Relaxed structures: Fd-3m La2Hf2O7(110) on F-43m NbFeSb(110)

1 cell of La2Hf2O7(110) on 3 of NbFeSb(110), with [1-10] along [1-1-2]; the film is strained by −4.7% and −4.7% in the plane and +4.0% along its normal. The learned potential PET-MAD placed the film on the substrate, for up to three pairs of terminations. DFT then relaxed up to 6 Å on each side of the interface, with the rest of the substrate held and the rest of the film rigid, and the same atoms of each slab alone.

The interface (33 Fe, 20 Hf, 20 La, 33 Nb, 70 O and 33 Sb atoms), relaxed in r2SCAN+rVV10:
209
Lattice="4.1792 5.9102 0 -8.3583 5.9102 0 0 0 57.6" pbc="T T F"
Sb -4.182 3.039 7.168
Sb -0.003 3.039 7.168
Sb -4.182 8.949 7.168
Nb -0.002 0.054 7.46
Fe -2.087 1.48 7.522
Nb -4.181 5.965 7.46
Nb -0.002 5.965 7.46
Fe -6.266 7.39 7.522
Fe -2.087 7.39 7.522
Nb -2.089 2.962 9.363
Nb 2.09 2.962 9.363
Fe -4.179 4.489 9.428
Fe 0 4.489 9.428
Nb -2.089 8.872 9.363
Fe -4.179 10.399 9.428
Sb -6.269 5.913 9.498
Sb -2.09 5.913 9.498
Sb 2.09 5.913 9.498
Sb -4.18 2.97 11.5
Sb -0.001 2.97 11.5
Sb -4.18 8.88 11.5
Nb 0.001 0.015 11.558
Fe -2.09 1.488 11.566
Nb -4.178 5.925 11.558
Nb 0.001 5.925 11.558
Fe -6.269 7.399 11.566
Fe -2.09 7.399 11.566
Nb -2.09 2.955 13.621
Nb 2.09 2.955 13.621
Fe -4.179 4.433 13.621
Fe 0 4.433 13.621
Sb -6.269 5.91 13.621
Sb -2.09 5.91 13.621
Sb 2.09 5.91 13.621
Nb -2.09 8.865 13.621
Fe -4.179 10.343 13.621
Nb 0 0 15.711
Fe -2.09 1.478 15.711
Sb -4.179 2.955 15.711
Sb 0 2.955 15.711
Nb -4.179 5.91 15.711
Nb 0 5.91 15.711
Fe -6.269 7.388 15.711
Fe -2.09 7.388 15.711
Sb -4.179 8.865 15.711
Nb -2.09 2.955 17.801
Nb 2.09 2.955 17.801
Fe -4.179 4.433 17.801
Fe 0 4.433 17.801
Sb -6.269 5.91 17.801
Sb -2.09 5.91 17.801
Sb 2.09 5.91 17.801
Nb -2.09 8.865 17.801
Fe -4.179 10.343 17.801
Nb 0 0 19.89
Fe -2.09 1.478 19.89
Sb -4.179 2.955 19.89
Sb 0 2.955 19.89
Nb -4.179 5.91 19.89
Nb 0 5.91 19.89
Fe -6.269 7.388 19.89
Fe -2.09 7.388 19.89
Sb -4.179 8.865 19.89
Nb -2.09 2.955 21.98
Nb 2.09 2.955 21.98
Fe -4.179 4.433 21.98
Fe 0 4.433 21.98
Sb -6.269 5.91 21.98
Sb -2.09 5.91 21.98
Sb 2.09 5.91 21.98
Nb -2.09 8.865 21.98
Fe -4.179 10.343 21.98
Sb -0.005 2.96 24.073
Nb -4.181 5.923 24.054
Nb 0.019 5.918 24.075
Nb 4.169 5.914 24.078
Fe -6.253 7.396 24.051
Fe -2.092 7.383 24.061
Fe 2.075 7.394 24.103
Sb -4.143 8.877 24.058
Sb -0.033 8.871 24.061
Fe -0.004 4.477 26.124
Sb -6.292 5.882 26.122
Sb -2.089 5.903 26.122
Nb -6.162 8.867 26.119
Nb -2.211 2.96 26.168
Fe -4.184 4.457 26.172
Sb 2.127 5.913 26.236
Nb -2.091 8.854 26.219
Fe -4.167 10.335 26.192
Sb 0.008 2.769 27.845
Fe -6.262 7.36 28.094
Nb -4.178 5.932 28.155
Nb -0.043 6.028 28.216
Fe -2.103 7.333 28.185
Sb -4.239 3.066 28.416
Nb -8.254 5.864 28.416
Fe 2.084 7.353 28.406
Sb -4.169 8.843 28.383
O 0.077 5.15 29.981
O -2.114 1.899 30.424
O 4.094 5.882 30.566
Hf 1.964 5.759 30.676
La 0.17 2.554 30.839
O 2.163 3.833 31.216
La -1.707 5.924 31.522
O -6.288 7.149 31.879
O -3.439 9.495 32.328
La -3.282 2.779 32.412
O -1.073 3.753 32.403
O -1.172 7.825 32.445
O -3.75 5.232 32.456
Hf -7.321 5.549 32.45
O 1.234 6.208 32.482
Hf -5.209 8.674 32.588
O -0.315 0.529 33.532
O 2.145 3.714 34.026
O -6.315 5.204 34.168
O -4.444 7.726 34.227
Hf -4.269 5.676 34.379
Hf 2.012 5.783 34.381
La -2.111 8.536 34.419
La -0.257 3.064 34.507
O -2.338 1.827 34.805
O -4.09 3.717 34.805
O -2.385 6.12 34.883
O 0.23 5.314 35.061
O 0.853 2.099 36.345
O 2.766 5.318 36.347
Hf -3.245 2.777 36.442
O -4.914 6.163 36.445
La -5.306 8.681 36.41
O -3.155 9.368 36.408
O -1.479 3.76 36.454
La -7.329 5.725 36.493
Hf -1.16 5.766 36.459
O -0.839 7.748 36.451
O -2.372 1.817 38.061
O -4.061 3.755 38.061
O 0.069 5.264 38.062
O -2.322 6.216 38.064
La -0.083 2.785 38.405
Hf -4.259 5.74 38.407
Hf 2.007 5.741 38.404
La -2.172 8.695 38.406
O 2.208 3.755 38.748
O -0.234 0.305 38.75
O -6.198 5.268 38.752
O -4.461 7.726 38.752
O 1.278 1.824 40.382
La -3.216 2.783 40.379
O -1.073 3.486 40.38
O -3.618 5.282 40.379
Hf -7.396 5.74 40.379
La -1.127 5.739 40.379
O 1.368 6.194 40.38
O -1.181 7.995 40.38
Hf -5.307 8.697 40.378
O -3.531 9.657 40.378
O -0.232 0.306 42.01
O 2.208 3.755 42.008
O -6.2 5.264 42.008
O -4.461 7.727 42.008
La -0.082 2.785 42.353
Hf -4.262 5.741 42.35
Hf 2.01 5.74 42.353
La -2.173 8.695 42.352
O -2.371 1.816 42.698
O -4.061 3.755 42.694
O 0.07 5.268 42.698
O -2.323 6.216 42.696
O 0.908 2.085 44.326
Hf -3.217 2.787 44.324
O -1.442 3.747 44.324
O 2.651 5.282 44.325
La -7.396 5.739 44.325
Hf -1.128 5.74 44.325
O -4.901 6.194 44.326
O -0.811 7.734 44.328
La -5.306 8.693 44.325
O -3.162 9.396 44.326
O -2.355 1.793 45.905
O -4.042 3.773 45.918
O 0.091 5.26 45.916
O -2.332 6.193 45.917
La -0.216 2.874 46.208
Hf 1.993 5.75 46.269
Hf -4.249 5.732 46.382
La -2.108 8.653 46.351
O -6.233 5.228 46.599
O -4.431 7.773 46.6
O -0.236 0.385 46.744
O 2.125 3.73 46.744
O -3.51 5.214 48.242
Hf -7.44 5.673 48.237
O 1.321 6.235 48.196
Hf -5.254 8.764 48.234
O -1.091 7.932 48.265
La -3.249 2.876 48.44
O -0.839 3.313 48.356
La -1.211 5.738 48.412
O -3.456 9.607 48.422
O -6.325 7.203 48.853
O -0.282 0.246 49.798
O 2.25 3.824 49.799
Hf 1.851 5.855 50.028
La 0.091 2.672 50.275
O -0.017 5.14 50.436
O -2.283 1.94 50.451

The strained slab of Fd-3m La2Hf2O7(110) alone (20 Hf, 20 La and 70 O atoms), relaxed in r2SCAN+rVV10:
110
Lattice="4.1792 5.9102 0 -8.3583 5.9102 0 0 0 33.6" pbc="T T F"
O -2.246 1.982 6.715
O 0.021 5.187 6.722
La 0.129 2.708 6.892
Hf 1.887 5.897 7.128
O -0.245 0.295 7.356
O 2.28 3.865 7.355
O -6.3 7.254 8.311
La -3.196 2.891 8.737
O -0.811 3.368 8.815
La -1.148 5.778 8.751
O -3.452 9.672 8.763
O -3.474 5.256 8.915
Hf -7.422 5.734 8.937
O -1.066 7.984 8.867
Hf -5.242 8.817 8.937
O 1.359 6.273 8.958
O -0.221 0.468 10.406
O 2.121 3.783 10.404
O -6.21 5.288 10.567
O -4.417 7.823 10.567
Hf -4.215 5.779 10.744
La -2.087 8.708 10.788
Hf 2.018 5.803 10.926
La -0.203 2.939 10.995
O -2.363 1.85 11.27
O -4.038 3.834 11.254
O 0.104 5.342 11.267
O -2.322 6.26 11.255
O 0.932 2.138 12.836
O 2.703 5.319 12.817
La -7.303 5.773 12.85
La -5.24 8.692 12.85
O -3.113 9.432 12.822
Hf -3.234 2.862 12.864
O -1.435 3.812 12.874
Hf -1.138 5.824 12.865
O -4.867 6.239 12.854
O -0.802 7.797 12.867
O -2.353 1.873 14.483
O -4.042 3.812 14.483
O 0.088 5.321 14.484
O -2.303 6.272 14.486
La -0.064 2.841 14.827
Hf -4.24 5.796 14.829
Hf 2.026 5.797 14.826
La -2.153 8.751 14.828
O -0.214 0.362 15.172
O 2.227 3.811 15.17
O -6.179 5.324 15.174
O -4.442 7.783 15.173
O 1.298 1.88 16.804
La -3.197 2.839 16.801
O -1.054 3.542 16.801
O -3.599 5.339 16.801
Hf -7.377 5.797 16.8
La -1.108 5.796 16.8
O 1.387 6.25 16.802
O -1.162 8.052 16.802
Hf -5.288 8.754 16.799
O -3.512 9.713 16.799
O -0.213 0.362 18.432
O 2.227 3.812 18.429
O -6.181 5.321 18.43
O -4.442 7.783 18.429
La -0.063 2.841 18.774
Hf -4.243 5.797 18.772
Hf 2.029 5.796 18.775
La -2.154 8.752 18.773
O -2.352 1.873 19.119
O -4.042 3.811 19.116
O 0.089 5.324 19.12
O -2.304 6.272 19.118
O 0.927 2.142 20.748
Hf -3.198 2.843 20.746
O -1.423 3.803 20.746
O 2.67 5.339 20.747
La -7.377 5.796 20.747
Hf -1.109 5.797 20.746
O -4.882 6.25 20.748
O -0.792 7.791 20.75
La -5.287 8.749 20.747
O -3.143 9.453 20.747
O -2.336 1.849 22.327
O -4.023 3.829 22.34
O 0.11 5.316 22.337
O -2.313 6.25 22.339
La -0.197 2.93 22.63
Hf 2.012 5.807 22.69
Hf -4.23 5.788 22.804
La -2.089 8.709 22.772
O -6.214 5.285 23.021
O -4.412 7.83 23.022
O -0.217 0.442 23.166
O 2.144 3.787 23.165
O 1.34 6.292 24.618
O -3.491 5.271 24.664
Hf -7.421 5.729 24.658
O -1.072 7.988 24.687
Hf -5.235 8.821 24.656
O -0.82 3.369 24.778
La -1.192 5.795 24.834
O -3.437 9.664 24.844
La -3.231 2.933 24.862
O -6.306 7.26 25.275
O -0.263 0.302 26.22
O 2.269 3.88 26.221
Hf 1.87 5.912 26.45
La 0.11 2.729 26.697
O -2.264 1.996 26.873
O 0.002 5.196 26.858
